Relaxed structures: amorphous Y0.8In0.2O1.5 on 4H-SiC

The learned potential PET-MAD made the insulator by melting and quenching. DFT then relaxed each cell, the stacks only partly.

A periodic stack with two interfaces, and hydrogen caps where the channel is cut (C120H24In8O72Si120Y32), relaxed in r2SCAN:
376
Lattice="9.2284 5.328 0 -9.2284 5.328 0 0 0 47.3678" pbc="T T T"
Si 4.596 2.678 0.001
Si -3.089 5.285 -0.003
Si 3.06 5.398 -0.004
C -0.002 1.783 0.575
C 3.048 1.804 0.603
C -1.522 4.421 0.602
C -7.669 4.464 0.622
C 1.532 4.458 0.612
C 4.598 4.451 0.617
C -3.105 7.077 0.636
C 0.007 7.128 0.59
C 6.145 7.079 0.599
C -1.523 9.735 0.628
C -4.625 4.428 0.653
C 3.065 7.135 0.654
Si -3.076 1.776 2.49
Si 0.002 1.784 2.474
Si 3.067 1.786 2.489
Si -7.685 4.449 2.496
Si -4.619 4.442 2.511
Si -1.533 4.437 2.491
Si 1.537 4.444 2.492
Si 4.611 4.447 2.501
Si -3.082 7.103 2.508
Si 0.004 7.114 2.489
Si 3.073 7.116 2.514
Si -1.533 9.765 2.5
C -1.538 0.888 3.142
C 1.538 0.888 3.142
C -6.152 3.552 3.142
C -3.076 3.552 3.142
C 0 3.552 3.142
C 3.076 3.552 3.142
C 6.152 3.552 3.142
C -4.614 6.216 3.142
C -1.538 6.216 3.142
C 1.538 6.216 3.142
C 4.614 6.216 3.142
C 0 8.88 3.142
Si -1.538 0.888 5.036
Si 1.538 0.888 5.036
Si -6.152 3.552 5.036
Si -3.076 3.552 5.036
Si 0 3.552 5.036
Si 3.076 3.552 5.036
Si 6.152 3.552 5.036
Si -4.614 6.216 5.036
Si -1.538 6.216 5.036
Si 1.538 6.216 5.036
Si 4.614 6.216 5.036
Si 0 8.88 5.036
C -3.076 1.776 5.666
C 0 1.776 5.666
C 3.076 1.776 5.666
C -7.69 4.44 5.666
C -4.614 4.44 5.666
C -1.538 4.44 5.666
C 1.538 4.44 5.666
C 4.614 4.44 5.666
C 7.69 4.44 5.666
C -3.076 7.104 5.666
C 0 7.104 5.666
C 3.076 7.104 5.666
Si -3.076 1.776 7.554
Si 0 1.776 7.554
Si 3.076 1.776 7.554
Si -7.69 4.44 7.554
Si -4.614 4.44 7.554
Si -1.538 4.44 7.554
Si 1.538 4.44 7.554
Si 4.614 4.44 7.554
Si 7.69 4.44 7.554
Si -3.076 7.104 7.554
Si 0 7.104 7.554
Si 3.076 7.104 7.554
C 0 0 8.178
C -4.614 2.664 8.178
C -1.538 2.664 8.178
C 1.538 2.664 8.178
C 4.614 2.664 8.178
C -6.152 5.328 8.178
C -3.076 5.328 8.178
C 0 5.328 8.178
C 3.076 5.328 8.178
C 6.152 5.328 8.178
C -1.538 7.992 8.178
C 1.538 7.992 8.178
Si 0 0 10.071
Si -4.614 2.664 10.071
Si -1.538 2.664 10.071
Si 1.538 2.664 10.071
Si 4.614 2.664 10.071
Si -6.152 5.328 10.071
Si -3.076 5.328 10.071
Si 0 5.328 10.071
Si 3.076 5.328 10.071
Si 6.152 5.328 10.071
Si -1.538 7.992 10.071
Si 1.538 7.992 10.071
C -3.076 1.776 10.702
C 0 1.776 10.702
C 3.076 1.776 10.702
C -7.69 4.44 10.702
C -4.614 4.44 10.702
C -1.538 4.44 10.702
C 1.538 4.44 10.702
C 4.614 4.44 10.702
C 7.69 4.44 10.702
C -3.076 7.104 10.702
C 0 7.104 10.702
C 3.076 7.104 10.702
H -3.076 1.776 11.772
H 0 1.776 11.772
H 3.076 1.776 11.772
H -7.69 4.44 11.772
H -4.614 4.44 11.772
H -1.538 4.44 11.772
H 1.538 4.44 11.772
H 4.614 4.44 11.772
H 7.69 4.44 11.772
H -3.076 7.104 11.772
H 0 7.104 11.772
H 3.076 7.104 11.772
H -3.076 1.776 15.632
H 0 1.776 15.632
H 3.076 1.776 15.632
H -7.69 4.44 15.632
H -4.614 4.44 15.632
H -1.538 4.44 15.632
H 1.538 4.44 15.632
H 4.614 4.44 15.632
H 7.69 4.44 15.632
H -3.076 7.104 15.632
H 0 7.104 15.632
H 3.076 7.104 15.632
C -3.076 1.776 16.702
C 0 1.776 16.702
C 3.076 1.776 16.702
C -7.69 4.44 16.702
C -4.614 4.44 16.702
C -1.538 4.44 16.702
C 1.538 4.44 16.702
C 4.614 4.44 16.702
C 7.69 4.44 16.702
C -3.076 7.104 16.702
C 0 7.104 16.702
C 3.076 7.104 16.702
Si 0 0 17.333
Si -4.614 2.664 17.333
Si -1.538 2.664 17.333
Si 1.538 2.664 17.333
Si 4.614 2.664 17.333
Si -6.152 5.328 17.333
Si -3.076 5.328 17.333
Si 0 5.328 17.333
Si 3.076 5.328 17.333
Si 6.152 5.328 17.333
Si -1.538 7.992 17.333
Si 1.538 7.992 17.333
C 0 0 19.227
C -4.614 2.664 19.227
C -1.538 2.664 19.227
C 1.538 2.664 19.227
C 4.614 2.664 19.227
C -6.152 5.328 19.227
C -3.076 5.328 19.227
C 0 5.328 19.227
C 3.076 5.328 19.227
C 6.152 5.328 19.227
C -1.538 7.992 19.227
C 1.538 7.992 19.227
Si -3.076 1.776 19.85
Si 0 1.776 19.85
Si 3.076 1.776 19.85
Si -7.69 4.44 19.85
Si -4.614 4.44 19.85
Si -1.538 4.44 19.85
Si 1.538 4.44 19.85
Si 4.614 4.44 19.85
Si 7.69 4.44 19.85
Si -3.076 7.104 19.85
Si 0 7.104 19.85
Si 3.076 7.104 19.85
C -3.076 1.776 21.738
C 0 1.776 21.738
C 3.076 1.776 21.738
C -7.69 4.44 21.738
C -4.614 4.44 21.738
C -1.538 4.44 21.738
C 1.538 4.44 21.738
C 4.614 4.44 21.738
C 7.69 4.44 21.738
C -3.076 7.104 21.738
C 0 7.104 21.738
C 3.076 7.104 21.738
Si -1.538 0.888 22.369
Si 1.538 0.888 22.369
Si -6.152 3.552 22.369
Si -3.076 3.552 22.369
Si 0 3.552 22.369
Si 3.076 3.552 22.369
Si 6.152 3.552 22.369
Si -4.614 6.216 22.369
Si -1.538 6.216 22.369
Si 1.538 6.216 22.369
Si 4.614 6.216 22.369
Si 0 8.88 22.369
C -1.538 0.888 24.262
C 1.538 0.888 24.262
C -6.152 3.552 24.262
C -3.076 3.552 24.262
C 0 3.552 24.262
C 3.076 3.552 24.262
C 6.152 3.552 24.262
C -4.614 6.216 24.262
C -1.538 6.216 24.262
C 1.538 6.216 24.262
C 4.614 6.216 24.262
C 0 8.88 24.262
Si -3.068 1.776 24.899
Si -0.005 1.774 24.902
Si 3.067 1.777 24.891
Si -7.685 4.442 24.891
Si -4.614 4.439 24.916
Si -1.535 4.444 24.93
Si 4.618 4.447 24.914
Si 7.691 4.445 24.901
Si 1.536 4.452 24.911
Si -3.078 7.108 24.915
Si 0.007 7.112 24.916
Si 3.078 7.1 24.9
C -0.016 1.747 26.775
C -3.045 1.758 26.771
C 3.04 1.769 26.756
C -7.661 4.428 26.751
C -4.61 4.418 26.819
C -1.532 4.442 26.842
C 4.632 4.441 26.805
C 1.529 4.456 26.787
C -3.089 7.106 26.812
C 0.023 7.127 26.8
C 3.099 7.071 26.763
C -1.526 9.765 26.776
Si 1.487 2.691 27.4
Si 4.552 2.667 27.397
Si -6.16 5.332 27.419
Si 6.187 5.332 27.449
Si 4.641 7.936 27.407
Si -1.527 8.012 27.426
Si 1.608 8.002 27.431
Si 0.042 10.619 27.416
Si -1.526 2.652 27.457
Si -3.091 5.338 27.469
Si 3.076 5.316 27.473
Si 0.022 5.379 27.491
O 4.363 2.606 29.015
O 1.34 2.698 28.994
O 4.714 7.764 29.017
O 1.776 8.053 29.037
O 0.102 10.473 29.03
O -1.513 2.621 29.113
O 3.071 5.229 29.078
O -6.155 5.351 29.062
O -3.127 5.379 29.119
O 6.293 5.372 29.104
O -0.033 5.502 29.108
O -1.545 8.046 29.056
Y 2.592 1.759 30.343
Y -1.479 4.489 30.349
Y -1.153 0.776 30.425
Y -5.329 3.746 30.448
In 4.58 5.634 30.369
Y -3.29 7.436 30.371
Y 0.218 7.981 30.492
O -1.478 6.6 31.352
O 5.261 3.916 31.469
O -4.941 6.327 31.602
O -0.764 9.547 31.749
O 0.837 1.539 31.791
O -3.415 4.009 31.813
O 3.939 6.983 31.761
O 2.114 9.047 31.762
O 6.884 6.306 32.317
O -0.715 4.081 32.46
Y -8.329 5.025 32.951
Y 6.519 4.334 33.113
In -4.441 5.182 33.245
Y -1.058 6.127 33.307
Y -2.295 2.743 33.393
In 1.054 3.194 33.399
O 0.81 7.134 33.462
Y 2.979 7.732 33.489
O -6.27 4.772 34.16
O -1.684 8.038 34.326
O -4.066 3.127 34.596
O -2.988 5.73 34.673
O -0.528 2.396 34.783
O 5.083 4.065 34.901
O 0.428 9.933 35.043
O 2.417 6.911 35.627
Y 0.23 7.898 35.569
Y 3.23 4.864 35.712
Y -3.159 7.712 35.895
In -7.008 4.778 36.128
Y -3.453 4.321 36.407
Y -0.055 2.357 36.862
O 2.056 3.56 36.966
O -1.379 7.721 37.218
O -1.409 4.172 37.29
O -4.141 6.345 37.302
O -5.393 3.989 37.389
O 1.151 8.702 37.435
O 4.236 5.647 37.538
O -7.535 6.199 37.513
O 7.771 6.104 37.852
Y 2.761 7.409 38.093
Y -5.745 5.927 38.629
Y -0.806 5.989 38.559
O 1.342 5.733 38.701
Y -0.473 9.54 38.678
In 5.895 5.828 38.808
In 2.728 4.203 38.86
O 3.082 2.379 39.962
O 6.873 4.443 40.112
O 4.096 5.184 40.144
O -0.151 7.804 40.077
O 3.09 8.289 40.094
O -2.033 5.474 40.256
O -2.965 1.913 40.385
O -8.672 5.409 40.445
In -1.301 0.755 41.217
Y -2.274 3.758 41.542
Y 4.18 6.962 41.544
Y 1.451 8.839 41.454
Y 5.014 3.699 41.579
Y 1.868 1.693 41.804
Y -1.234 6.908 41.808
O -0.339 2.622 41.989
O -6.832 5.117 42.595
O 3.692 2.434 42.795
O -2.661 8.103 42.838
O -3.916 3.075 42.886
O 2.649 7.557 42.948
O 4.609 5.271 43.014
O -1.721 5.2 43.125
O 0.112 8.005 43.129
O 7.468 5.787 43.16
O 1.434 4.702 43.36
Y -0.318 3.761 44.282
Y -5.854 3.888 44.266
In 1.354 6.567 44.342
Y 3.217 3.878 44.389
Y 5.905 6.77 44.403
Y -1.103 9.45 44.368
Y -3.347 6.771 44.482
O -1.639 2.585 45.649
O 1.483 2.884 45.621
O 4.595 2.695 45.733
O 6.265 5.129 45.733
O -6.016 5.415 45.72
O 0.011 5.434 45.697
O 3.026 5.553 45.746
O -1.736 7.827 45.715
O 4.58 7.977 45.731
O 1.658 8.144 45.682
O 0.033 10.589 45.721
O -3.102 5.162 45.764
Si -1.561 2.645 47.288
Si 1.517 2.708 47.253
Si -9.209 5.336 47.315
Si -6.133 5.374 47.32
Si 0.002 5.365 47.332
Si -1.578 7.958 47.347
Si 1.559 8.05 47.324
Si -4.628 2.674 47.358
Si 6.174 5.281 47.35

A periodic stack with two interfaces, and hydrogen caps where the channel is cut (C120H24In8O72Si120Y32), relaxed in r2SCAN:
376
Lattice="9.2284 5.328 0 -9.2284 5.328 0 0 0 47.0158" pbc="T T T"
Si 6.124 5.272 0.032
Si 1.527 7.994 0.033
Si 4.615 7.976 0.388
C -0.042 1.782 0.602
C 3.028 1.753 0.598
C -4.621 4.446 0.588
C -1.562 4.449 0.575
C 1.522 4.445 0.588
C -3.101 7.104 0.591
C -0.007 7.104 0.614
C 6.154 7.086 0.637
C -1.554 9.74 0.637
C 1.515 9.763 0.626
C 4.587 4.419 0.669
C 3.063 7.095 0.657
Si -3.066 1.771 2.55
Si -0.005 1.783 2.485
Si 3.06 1.773 2.491
Si -7.701 4.446 2.504
Si -1.537 4.446 2.473
Si 1.535 4.436 2.483
Si 4.609 4.429 2.518
Si -4.612 4.451 2.535
Si -3.074 7.107 2.478
Si -0.007 7.107 2.499
Si -1.54 9.755 2.503
Si 3.07 7.097 2.562
C -1.538 0.888 3.142
C 1.538 0.888 3.142
C -6.152 3.552 3.142
C -3.076 3.552 3.142
C 0 3.552 3.142
C 3.076 3.552 3.142
C 6.152 3.552 3.142
C -4.614 6.216 3.142
C -1.538 6.216 3.142
C 1.538 6.216 3.142
C 4.614 6.216 3.142
C 0 8.88 3.142
Si -1.538 0.888 5.036
Si 1.538 0.888 5.036
Si -6.152 3.552 5.036
Si -3.076 3.552 5.036
Si 0 3.552 5.036
Si 3.076 3.552 5.036
Si 6.152 3.552 5.036
Si -4.614 6.216 5.036
Si -1.538 6.216 5.036
Si 1.538 6.216 5.036
Si 4.614 6.216 5.036
Si 0 8.88 5.036
C -3.076 1.776 5.666
C 0 1.776 5.666
C 3.076 1.776 5.666
C -7.69 4.44 5.666
C -4.614 4.44 5.666
C -1.538 4.44 5.666
C 1.538 4.44 5.666
C 4.614 4.44 5.666
C 7.69 4.44 5.666
C -3.076 7.104 5.666
C 0 7.104 5.666
C 3.076 7.104 5.666
Si -3.076 1.776 7.554
Si 0 1.776 7.554
Si 3.076 1.776 7.554
Si -7.69 4.44 7.554
Si -4.614 4.44 7.554
Si -1.538 4.44 7.554
Si 1.538 4.44 7.554
Si 4.614 4.44 7.554
Si 7.69 4.44 7.554
Si -3.076 7.104 7.554
Si 0 7.104 7.554
Si 3.076 7.104 7.554
C 0 0 8.178
C -4.614 2.664 8.178
C -1.538 2.664 8.178
C 1.538 2.664 8.178
C 4.614 2.664 8.178
C -6.152 5.328 8.178
C -3.076 5.328 8.178
C 0 5.328 8.178
C 3.076 5.328 8.178
C 6.152 5.328 8.178
C -1.538 7.992 8.178
C 1.538 7.992 8.178
Si 0 0 10.071
Si -4.614 2.664 10.071
Si -1.538 2.664 10.071
Si 1.538 2.664 10.071
Si 4.614 2.664 10.071
Si -6.152 5.328 10.071
Si -3.076 5.328 10.071
Si 0 5.328 10.071
Si 3.076 5.328 10.071
Si 6.152 5.328 10.071
Si -1.538 7.992 10.071
Si 1.538 7.992 10.071
C -3.076 1.776 10.702
C 0 1.776 10.702
C 3.076 1.776 10.702
C -7.69 4.44 10.702
C -4.614 4.44 10.702
C -1.538 4.44 10.702
C 1.538 4.44 10.702
C 4.614 4.44 10.702
C 7.69 4.44 10.702
C -3.076 7.104 10.702
C 0 7.104 10.702
C 3.076 7.104 10.702
H -3.076 1.776 11.772
H 0 1.776 11.772
H 3.076 1.776 11.772
H -7.69 4.44 11.772
H -4.614 4.44 11.772
H -1.538 4.44 11.772
H 1.538 4.44 11.772
H 4.614 4.44 11.772
H 7.69 4.44 11.772
H -3.076 7.104 11.772
H 0 7.104 11.772
H 3.076 7.104 11.772
H -3.076 1.776 15.632
H 0 1.776 15.632
H 3.076 1.776 15.632
H -7.69 4.44 15.632
H -4.614 4.44 15.632
H -1.538 4.44 15.632
H 1.538 4.44 15.632
H 4.614 4.44 15.632
H 7.69 4.44 15.632
H -3.076 7.104 15.632
H 0 7.104 15.632
H 3.076 7.104 15.632
C -3.076 1.776 16.702
C 0 1.776 16.702
C 3.076 1.776 16.702
C -7.69 4.44 16.702
C -4.614 4.44 16.702
C -1.538 4.44 16.702
C 1.538 4.44 16.702
C 4.614 4.44 16.702
C 7.69 4.44 16.702
C -3.076 7.104 16.702
C 0 7.104 16.702
C 3.076 7.104 16.702
Si 0 0 17.333
Si -4.614 2.664 17.333
Si -1.538 2.664 17.333
Si 1.538 2.664 17.333
Si 4.614 2.664 17.333
Si -6.152 5.328 17.333
Si -3.076 5.328 17.333
Si 0 5.328 17.333
Si 3.076 5.328 17.333
Si 6.152 5.328 17.333
Si -1.538 7.992 17.333
Si 1.538 7.992 17.333
C 0 0 19.227
C -4.614 2.664 19.227
C -1.538 2.664 19.227
C 1.538 2.664 19.227
C 4.614 2.664 19.227
C -6.152 5.328 19.227
C -3.076 5.328 19.227
C 0 5.328 19.227
C 3.076 5.328 19.227
C 6.152 5.328 19.227
C -1.538 7.992 19.227
C 1.538 7.992 19.227
Si -3.076 1.776 19.85
Si 0 1.776 19.85
Si 3.076 1.776 19.85
Si -7.69 4.44 19.85
Si -4.614 4.44 19.85
Si -1.538 4.44 19.85
Si 1.538 4.44 19.85
Si 4.614 4.44 19.85
Si 7.69 4.44 19.85
Si -3.076 7.104 19.85
Si 0 7.104 19.85
Si 3.076 7.104 19.85
C -3.076 1.776 21.738
C 0 1.776 21.738
C 3.076 1.776 21.738
C -7.69 4.44 21.738
C -4.614 4.44 21.738
C -1.538 4.44 21.738
C 1.538 4.44 21.738
C 4.614 4.44 21.738
C 7.69 4.44 21.738
C -3.076 7.104 21.738
C 0 7.104 21.738
C 3.076 7.104 21.738
Si -1.538 0.888 22.369
Si 1.538 0.888 22.369
Si -6.152 3.552 22.369
Si -3.076 3.552 22.369
Si 0 3.552 22.369
Si 3.076 3.552 22.369
Si 6.152 3.552 22.369
Si -4.614 6.216 22.369
Si -1.538 6.216 22.369
Si 1.538 6.216 22.369
Si 4.614 6.216 22.369
Si 0 8.88 22.369
C -1.538 0.888 24.262
C 1.538 0.888 24.262
C -6.152 3.552 24.262
C -3.076 3.552 24.262
C 0 3.552 24.262
C 3.076 3.552 24.262
C 6.152 3.552 24.262
C -4.614 6.216 24.262
C -1.538 6.216 24.262
C 1.538 6.216 24.262
C 4.614 6.216 24.262
C 0 8.88 24.262
Si -3.071 1.78 24.923
Si 0.003 1.782 24.907
Si -4.61 4.446 24.916
Si -1.536 4.446 24.912
Si 1.538 4.439 24.9
Si 4.617 4.444 24.906
Si 7.693 4.448 24.908
Si -7.688 4.452 24.912
Si -6.152 7.103 24.9
Si -3.072 7.107 24.903
Si 0.007 7.11 24.888
Si 3.08 7.107 24.903
C 0.033 7.116 26.746
C -3.049 1.78 26.837
C 0.013 1.779 26.784
C -4.584 4.44 26.801
C 1.543 4.42 26.769
C 4.627 4.433 26.785
C -7.675 4.46 26.794
C -1.517 4.451 26.8
C 7.705 4.454 26.797
C -6.14 7.083 26.767
C -3.046 7.108 26.771
C 3.099 7.094 26.769
Si 1.577 2.653 27.441
Si 3.066 5.319 27.43
Si 6.157 5.326 27.444
Si 0.033 5.368 27.4
Si -4.615 7.978 27.416
Si -1.493 8.002 27.397
Si 1.58 8.018 27.424
Si 0.017 0.023 27.456
Si -4.615 2.676 27.451
Si -1.495 2.697 27.457
Si -6.118 5.33 27.461
Si -3.044 5.365 27.475
O 3.024 5.257 29.027
O 0.068 5.429 29.023
O -4.619 7.898 29.009
O -1.418 8.014 29.017
O 1.616 8.041 29.013
O -0.012 0.094 29.102
O 1.571 2.575 29.061
O -1.378 2.748 29.117
O -6.038 5.26 29.087
O 6.14 5.28 29.117
O -3.017 5.383 29.092
O 4.604 7.984 29.077
Y -3.148 8.56 30.293
In -1.577 1.042 30.4
Y 0.291 3.725 30.359
Y 0.25 7.287 30.428
Y -4.156 4.326 30.507
In -7.538 5.726 30.469
Y 4.174 6.223 30.495
O -3.254 2.135 31.307
O 0.399 1.776 31.555
O 4.874 4.454 31.628
O 0.793 9.36 31.599
O 2.465 6.893 31.715
O -5.841 5.125 31.795
O 0 5.428 31.83
O -1.577 7.888 31.761
In -1.036 9.859 32.549
O -3.011 4.652 32.587
In 2.475 8.778 32.727
Y -1.785 6.274 33.211
In -2.993 2.589 33.316
Y 1.49 5.663 33.385
O 2.373 3.664 33.62
Y 4.567 3.885 33.621
O -3.76 7.273 33.708
O -4.885 3.299 33.894
O -1.299 1.779 34.134
Y 0.897 2.042 34.163
Y -4.958 5.519 34.159
O 5.236 5.797 34.407
O 1.859 7.619 34.365
O -7.217 5.484 34.455
O -1.088 9.44 34.533
O -0.278 5.677 34.688
Y 3.91 7.274 35.611
Y 0.814 9.06 35.707
Y 7.028 5.78 35.801
O 0.762 2.951 36.185
O -4.303 5.716 36.242
O -3.364 2.177 36.483
O 2.8 5.679 36.582
Y 0.458 5.043 36.67
O 2.726 8.724 36.938
O 9.175 5.323 36.989
O 6.094 4.09 37.269
O 0.031 7.687 37.408
Y -2.695 6.561 37.528
O -1.429 4.837 37.709
Y -5.679 5.178 37.947
Y 0.737 1.859 38.057
Y 3.767 4.054 38.077
O 3.036 1.998 38.166
Y -2.867 3.206 38.313
Y -1.238 9.33 38.415
Y 2.142 7.113 38.456
O -1.365 1.695 38.665
O 1.689 4.917 38.702
O -3.808 5.32 38.961
O 4.212 7.543 39.215
O -2.256 7.606 39.483
O -6.922 5.097 39.873
O 4.136 3.774 40.194
O 0.983 2.554 40.257
O 1.376 7.107 40.52
O -0.877 10.044 40.455
O -2.69 3.37 40.609
Y -2.413 5.716 40.825
Y -6.029 7.121 40.763
Y -1.063 1.781 40.85
Y 1.25 4.793 40.906
Y 1.008 9.145 41.021
In 4.883 7.531 41.139
Y 6.188 3.763 41.244
O 6.257 6.045 41.64
O -4.06 6.591 41.847
O -0.7 4.681 41.901
O -1.51 7.574 42.522
O 2.513 2.243 42.795
O -0.53 1.654 43.03
O 5.244 3.915 43.144
O 1.667 5.016 43.061
O 1.59 9.274 43.067
O 4.701 7.804 43.234
Y -0.109 3.757 43.842
In 3.301 3.952 43.944
Y 6.619 6.448 43.865
Y -3.315 7.233 43.938
Y 0.111 7.189 43.929
Y 1.345 0.787 43.979
In 3.221 8.7 44.26
O -1.698 2.695 45.308
O 1.409 2.691 45.318
O -6.197 5.184 45.329
O -3.193 5.418 45.279
O -0.077 5.415 45.325
O -1.498 7.875 45.326
O 4.425 2.664 45.395
O 9.158 5.322 45.386
O 3.18 5.451 45.395
O 1.654 7.91 45.416
O 6.102 5.287 45.467
Si -1.568 2.682 46.935
Si -3.081 5.354 46.878
Si 1.488 2.67 46.964
Si 4.561 2.663 47.003
Si -6.191 5.309 46.982
Si -0.021 5.345 46.963
Si 3.092 5.315 46.979
Si 9.175 5.322 46.984
Si -1.553 7.984 46.958
